Relaxed structures from a DFT study of WF6 adsorbed on hydroxylated wurtzite ZnO(0001), with 5.6 bridging OH per nm²

They can include metastable forms and reference structures, such as a clean host or a free molecule. Learned potentials proposed many of the starting structures, and made any amorphous part.

A slab (F6H12O54WZn48), relaxed in r2SCAN+rVV10 with the first 54 atoms held:
121
Lattice="11.174 0 0 -5.587 9.677 0 0 0 33" pbc="T T F"
H 0.863 1.576 5
H 6.45 1.576 5
H 0.863 4.802 5
H 6.45 4.801 5
H 0.863 8.027 5
H 6.45 8.027 5
O 0.86 1.577 5.964
O 6.447 1.577 5.964
O 3.672 3.197 5.997
O 9.259 3.197 5.997
O 0.86 4.803 5.964
O 6.447 4.803 5.964
O -1.915 6.423 5.997
O 3.672 6.423 5.997
O 0.86 8.028 5.964
O 6.447 8.029 5.964
O -1.915 9.648 5.997
O 3.672 9.649 5.997
Zn 4.475 1.585 6.592
Zn 10.062 1.585 6.592
Zn 1.898 3.19 6.626
Zn 7.486 3.19 6.626
Zn -1.112 4.81 6.592
Zn 4.475 4.81 6.592
Zn -3.688 6.416 6.626
Zn 1.899 6.416 6.626
Zn -1.112 8.036 6.592
Zn 4.475 8.036 6.592
Zn -3.688 9.642 6.626
Zn 1.898 9.642 6.626
O 4.606 1.587 8.586
O 10.193 1.587 8.586
O 1.752 3.179 8.559
O 7.339 3.179 8.559
O -0.981 4.812 8.586
O 4.606 4.812 8.586
O 1.752 6.405 8.559
O 7.339 6.405 8.559
O -0.981 8.038 8.586
O 4.606 8.038 8.586
O -3.836 9.63 8.559
O 1.752 9.63 8.559
Zn 3.638 3.2 9.166
Zn 9.225 3.2 9.166
Zn -1.949 6.425 9.166
Zn 3.638 6.425 9.166
Zn -1.949 9.651 9.166
Zn 3.638 9.651 9.166
Zn 0.864 1.565 9.272
Zn 6.451 1.565 9.272
Zn 0.864 4.791 9.272
Zn 6.451 4.79 9.272
Zn 0.864 8.016 9.272
Zn 6.451 8.016 9.272
O 3.58 0.003 11.135
O 3.628 3.173 11.145
O 9.193 3.228 11.125
O -1.993 6.442 11.13
O 3.591 6.401 11.13
O 3.591 9.646 11.127
O 0.842 1.567 11.21
O 6.481 1.563 11.246
O 0.875 4.775 11.239
O 6.483 4.837 11.215
O 0.888 7.987 11.235
O 6.456 8.016 11.213
Zn 10.115 1.596 11.717
Zn -1.042 4.839 11.731
Zn 4.585 4.808 11.709
Zn 4.554 8.025 11.7
Zn -1.039 8.059 11.681
Zn 4.58 1.566 11.768
Zn 1.796 3.141 11.881
Zn 7.379 3.224 11.901
Zn 1.802 6.372 11.935
Zn -3.841 9.633 11.915
Zn 1.794 9.603 11.921
Zn 7.381 6.44 11.975
O 10.019 1.637 13.641
O 4.596 4.786 13.636
O 4.481 8.023 13.615
O -1.027 8.164 13.601
O 4.635 1.553 13.749
O -1.044 4.928 13.679
O 1.83 3.074 13.874
O 7.383 3.273 13.868
O 1.781 9.527 13.946
O -3.896 9.661 13.875
O 1.805 6.281 13.98
O -3.744 6.521 13.954
Zn 3.573 0.014 14.306
Zn 3.724 3.189 14.258
Zn 6.495 1.59 14.374
Zn 9.268 3.292 14.377
Zn 0.754 4.639 14.406
Zn 3.74 6.386 14.377
Zn -1.853 6.558 14.396
Zn 0.739 7.907 14.423
Zn 3.706 9.645 14.352
Zn 0.614 1.556 14.577
Zn 6.348 4.937 14.616
Zn 6.227 8.065 14.62
O 10.849 0.012 15.691
O -0.249 3.287 15.654
O 5.263 6.503 15.69
F 4.846 3.47 15.944
O -0.502 7.116 15.87
O 6.641 1.636 16.335
O -1.853 9.386 16.295
F 7.019 4.258 16.415
H -1.276 8.592 16.419
H 10.739 0.003 16.646
H -0.341 3.307 16.612
H 5.24 6.275 16.626
H -0.235 6.554 16.604
H 4.025 0.447 16.874
W 6.067 2.808 17.52
F 4.325 1.928 17.611
F 7.724 3.176 18.319
F 5.241 4.337 18.269
F 6.098 1.748 19.053

A slab (F6H12O54WZn48), relaxed in r2SCAN+rVV10 with the first 54 atoms held:
121
Lattice="11.174 0 0 -5.587 9.677 0 0 0 33" pbc="T T F"
H 0.863 1.576 5
H 6.45 1.576 5
H 0.863 4.802 5
H 6.45 4.801 5
H 0.863 8.027 5
H 6.45 8.027 5
O 0.86 1.577 5.964
O 6.447 1.577 5.964
O 3.672 3.197 5.997
O 9.259 3.197 5.997
O 0.86 4.803 5.964
O 6.447 4.803 5.964
O -1.915 6.423 5.997
O 3.672 6.423 5.997
O 0.86 8.028 5.964
O 6.447 8.029 5.964
O -1.915 9.648 5.997
O 3.672 9.649 5.997
Zn 4.475 1.585 6.592
Zn 10.062 1.585 6.592
Zn 1.898 3.19 6.626
Zn 7.486 3.19 6.626
Zn -1.112 4.81 6.592
Zn 4.475 4.81 6.592
Zn -3.688 6.416 6.626
Zn 1.899 6.416 6.626
Zn -1.112 8.036 6.592
Zn 4.475 8.036 6.592
Zn -3.688 9.642 6.626
Zn 1.898 9.642 6.626
O 4.606 1.587 8.586
O 10.193 1.587 8.586
O 1.752 3.179 8.559
O 7.339 3.179 8.559
O -0.981 4.812 8.586
O 4.606 4.812 8.586
O 1.752 6.405 8.559
O 7.339 6.405 8.559
O -0.981 8.038 8.586
O 4.606 8.038 8.586
O -3.836 9.63 8.559
O 1.752 9.63 8.559
Zn 3.638 3.2 9.166
Zn 9.225 3.2 9.166
Zn -1.949 6.425 9.166
Zn 3.638 6.425 9.166
Zn -1.949 9.651 9.166
Zn 3.638 9.651 9.166
Zn 0.864 1.565 9.272
Zn 6.451 1.565 9.272
Zn 0.864 4.791 9.272
Zn 6.451 4.79 9.272
Zn 0.864 8.016 9.272
Zn 6.451 8.016 9.272
O 3.616 3.215 11.118
O 9.196 3.215 11.146
O -1.965 6.379 11.137
O 3.593 6.46 11.138
O -2.003 9.646 11.124
O 3.585 9.667 11.132
O 0.884 1.549 11.245
O 6.456 1.576 11.201
O 6.451 4.801 11.21
O 0.869 8.015 11.208
O 6.467 7.99 11.244
O 0.89 4.815 11.252
Zn 4.558 1.585 11.695
Zn 10.131 1.593 11.728
Zn 4.552 4.841 11.711
Zn -1.036 8.024 11.685
Zn 4.551 8.068 11.728
Zn -1.01 4.795 11.806
Zn 1.812 3.183 11.871
Zn 7.354 3.184 11.906
Zn 7.405 6.366 11.922
Zn -3.793 9.595 11.925
Zn 1.75 9.637 11.909
Zn 1.794 6.449 11.958
O 4.5 1.604 13.609
O 4.497 4.905 13.636
O -1.1 8.036 13.596
O 10.157 1.613 13.673
O 4.551 8.179 13.677
O -0.945 4.76 13.784
O 1.857 3.148 13.879
O 7.32 3.197 13.858
O 7.457 6.304 13.914
O 1.688 9.621 13.859
O 1.807 6.498 13.972
O -3.806 9.53 13.976
Zn 9.15 0.037 14.324
Zn 0.827 1.538 14.321
Zn 3.768 3.239 14.338
Zn -1.86 9.662 14.336
Zn 9.189 3.198 14.361
Zn 0.918 4.785 14.418
Zn -1.823 6.41 14.413
Zn 3.727 6.532 14.388
Zn 6.351 7.871 14.423
Zn 6.274 1.593 14.605
Zn 6.265 4.778 14.575
Zn 0.623 8.084 14.595
O 5.259 0.073 15.707
O 5.312 3.264 15.683
O 5.359 6.553 15.668
F 8.489 1.505 15.784
O -0.527 6.806 15.926
O 0.17 1.569 16.181
F -1.594 3.41 16.418
O 0.948 4.801 16.442
H 0.326 5.597 16.494
F 4.049 9.363 16.509
H 5.226 3.307 16.64
H 5.245 6.761 16.601
H -0.867 7.372 16.626
H 5.2 0.176 16.661
H 0.476 4.077 16.88
W 9.924 1.542 17.227
F 8.306 1.752 18.196
F -0.464 2.78 18.404
F 10.537 0.415 18.566

A slab (F6H12O54WZn48), relaxed in r2SCAN+rVV10 with the first 54 atoms held:
121
Lattice="11.174 0 0 -5.587 9.677 0 0 0 33" pbc="T T F"
H 0.863 1.576 5
H 6.45 1.576 5
H 0.863 4.802 5
H 6.45 4.801 5
H 0.863 8.027 5
H 6.45 8.027 5
O 0.86 1.577 5.964
O 6.447 1.577 5.964
O 3.672 3.197 5.997
O 9.259 3.197 5.997
O 0.86 4.803 5.964
O 6.447 4.803 5.964
O -1.915 6.423 5.997
O 3.672 6.423 5.997
O 0.86 8.028 5.964
O 6.447 8.029 5.964
O -1.915 9.648 5.997
O 3.672 9.649 5.997
Zn 4.475 1.585 6.592
Zn 10.062 1.585 6.592
Zn 1.898 3.19 6.626
Zn 7.486 3.19 6.626
Zn -1.112 4.81 6.592
Zn 4.475 4.81 6.592
Zn -3.688 6.416 6.626
Zn 1.899 6.416 6.626
Zn -1.112 8.036 6.592
Zn 4.475 8.036 6.592
Zn -3.688 9.642 6.626
Zn 1.898 9.642 6.626
O 4.606 1.587 8.586
O 10.193 1.587 8.586
O 1.752 3.179 8.559
O 7.339 3.179 8.559
O -0.981 4.812 8.586
O 4.606 4.812 8.586
O 1.752 6.405 8.559
O 7.339 6.405 8.559
O -0.981 8.038 8.586
O 4.606 8.038 8.586
O -3.836 9.63 8.559
O 1.752 9.63 8.559
Zn 3.638 3.2 9.166
Zn 9.225 3.2 9.166
Zn -1.949 6.425 9.166
Zn 3.638 6.425 9.166
Zn -1.949 9.651 9.166
Zn 3.638 9.651 9.166
Zn 0.864 1.565 9.272
Zn 6.451 1.565 9.272
Zn 0.864 4.791 9.272
Zn 6.451 4.79 9.272
Zn 0.864 8.016 9.272
Zn 6.451 8.016 9.272
O 3.588 3.195 11.128
O 9.159 3.215 11.13
O -1.962 6.404 11.146
O 3.615 6.452 11.122
O -1.991 9.624 11.135
O 3.598 9.664 11.13
O 0.89 1.538 11.237
O 6.453 1.572 11.215
O 0.899 4.793 11.24
O 6.432 4.788 11.214
O 6.463 8.002 11.24
O 0.891 8.072 11.213
Zn 4.552 1.578 11.708
Zn 10.136 1.603 11.685
Zn -1.01 4.782 11.726
Zn 4.528 4.819 11.724
Zn -1.001 8.033 11.724
Zn 4.547 8.062 11.74
Zn 1.793 3.156 11.927
Zn 7.335 3.181 11.934
Zn 7.378 6.367 11.882
Zn 1.799 6.459 11.884
Zn -3.784 9.598 11.935
Zn 1.797 9.673 11.968
O 4.472 1.577 13.624
O 10.149 1.704 13.606
O 4.43 4.86 13.646
O -0.962 4.754 13.692
O -0.981 7.99 13.662
O 4.546 8.144 13.687
O 1.802 6.527 13.842
O 7.438 0.088 13.943
O 7.293 3.21 13.902
O 7.42 6.297 13.88
O 1.763 3.096 13.952
O -3.775 9.505 13.981
Zn -1.855 6.387 14.22
Zn 9.177 3.233 14.324
Zn 0.876 4.859 14.335
Zn 9.326 0.098 14.398
Zn 0.747 1.457 14.417
Zn 3.686 3.201 14.37
Zn 3.673 6.509 14.402
Zn 6.343 7.863 14.411
Zn -1.838 9.605 14.377
Zn 6.22 1.614 14.624
Zn 6.194 4.779 14.587
Zn 0.801 8.167 14.609
O 5.287 0.021 15.674
O 5.252 3.229 15.698
O 5.342 6.502 15.662
F -0.505 6.319 15.837
O 10.68 0.654 15.871
F 1.433 4.929 16.221
O -1.629 3.023 16.309
H -1.156 2.155 16.402
F 1.638 7.544 16.416
H 10.942 0.092 16.607
H 5.229 6.506 16.618
H -0.348 9.433 16.601
H 5.127 3.234 16.651
H -1.199 3.686 16.894
W 0.609 6.231 17.623
F -0.554 7.738 17.705
O -0.405 4.9 17.968
F 2.361 5.798 18.151
F 0.693 6.785 19.402

A slab (H12O54Zn48), relaxed in r2SCAN+rVV10 with the first 54 atoms held:
114
Lattice="11.174 0 0 -5.587 9.677 0 0 0 29" pbc="T T F"
H 0.863 1.576 5
H 6.45 1.576 5
H 0.863 4.802 5
H 6.45 4.801 5
H 0.863 8.027 5
H 6.45 8.027 5
O 0.86 1.577 5.964
O 6.447 1.577 5.964
O 3.672 3.197 5.997
O 9.259 3.197 5.997
O 0.86 4.803 5.964
O 6.447 4.803 5.964
O -1.915 6.423 5.997
O 3.672 6.423 5.997
O 0.86 8.028 5.964
O 6.447 8.029 5.964
O -1.915 9.648 5.997
O 3.672 9.649 5.997
Zn 4.475 1.585 6.592
Zn 10.062 1.585 6.592
Zn 1.898 3.19 6.626
Zn 7.486 3.19 6.626
Zn -1.112 4.81 6.592
Zn 4.475 4.81 6.592
Zn -3.688 6.416 6.626
Zn 1.899 6.416 6.626
Zn -1.112 8.036 6.592
Zn 4.475 8.036 6.592
Zn -3.688 9.642 6.626
Zn 1.898 9.642 6.626
O 4.606 1.587 8.586
O 10.193 1.587 8.586
O 1.752 3.179 8.559
O 7.339 3.179 8.559
O -0.981 4.812 8.586
O 4.606 4.812 8.586
O 1.752 6.405 8.559
O 7.339 6.405 8.559
O -0.981 8.038 8.586
O 4.606 8.038 8.586
O -3.836 9.63 8.559
O 1.752 9.63 8.559
Zn 3.638 3.2 9.166
Zn 9.225 3.2 9.166
Zn -1.949 6.425 9.166
Zn 3.638 6.425 9.166
Zn -1.949 9.651 9.166
Zn 3.638 9.651 9.166
Zn 0.864 1.565 9.272
Zn 6.451 1.565 9.272
Zn 0.864 4.791 9.272
Zn 6.451 4.79 9.272
Zn 0.864 8.016 9.272
Zn 6.451 8.016 9.272
O 3.582 3.192 11.127
O 9.169 3.192 11.127
O -2.005 6.418 11.127
O 3.582 6.418 11.127
O -2.005 9.644 11.127
O 3.582 9.644 11.127
O 0.888 1.575 11.23
O 6.475 1.574 11.23
O 0.888 4.8 11.23
O 6.475 4.8 11.23
O 0.888 8.026 11.23
O 6.475 8.025 11.23
Zn 4.557 1.58 11.675
Zn 10.144 1.58 11.675
Zn -1.03 4.805 11.676
Zn 4.557 4.805 11.675
Zn -1.03 8.031 11.675
Zn 4.557 8.031 11.675
Zn 1.781 3.188 11.958
Zn 7.368 3.187 11.958
Zn 1.781 6.413 11.958
Zn 7.368 6.413 11.958
Zn -3.806 9.639 11.957
Zn 1.781 9.639 11.957
O 4.534 1.579 13.601
O 10.121 1.579 13.601
O -1.053 4.804 13.601
O 4.534 4.805 13.601
O -1.053 8.03 13.601
O 4.534 8.03 13.601
O 1.798 3.19 13.967
O 7.385 3.189 13.966
O 1.798 6.415 13.966
O 7.385 6.415 13.966
O -3.789 9.641 13.966
O 1.798 9.641 13.965
Zn 3.715 3.192 14.307
Zn 9.302 3.191 14.307
Zn -1.872 6.417 14.306
Zn 3.715 6.417 14.306
Zn -1.872 9.643 14.305
Zn 3.715 9.643 14.305
Zn 0.676 1.577 14.566
Zn 6.263 1.577 14.565
Zn 0.675 4.803 14.567
Zn 6.262 4.803 14.567
Zn 0.676 8.029 14.566
Zn 6.263 8.029 14.566
O -0.311 3.191 15.697
O 5.276 3.192 15.697
O -0.31 6.416 15.697
O 5.276 6.416 15.697
O -0.308 9.644 15.695
O 5.278 9.642 15.696
H -0.442 3.191 16.649
H 5.143 3.197 16.648
H -0.443 6.415 16.648
H 5.145 6.416 16.648
H -0.438 9.646 16.647
H 5.146 9.641 16.648
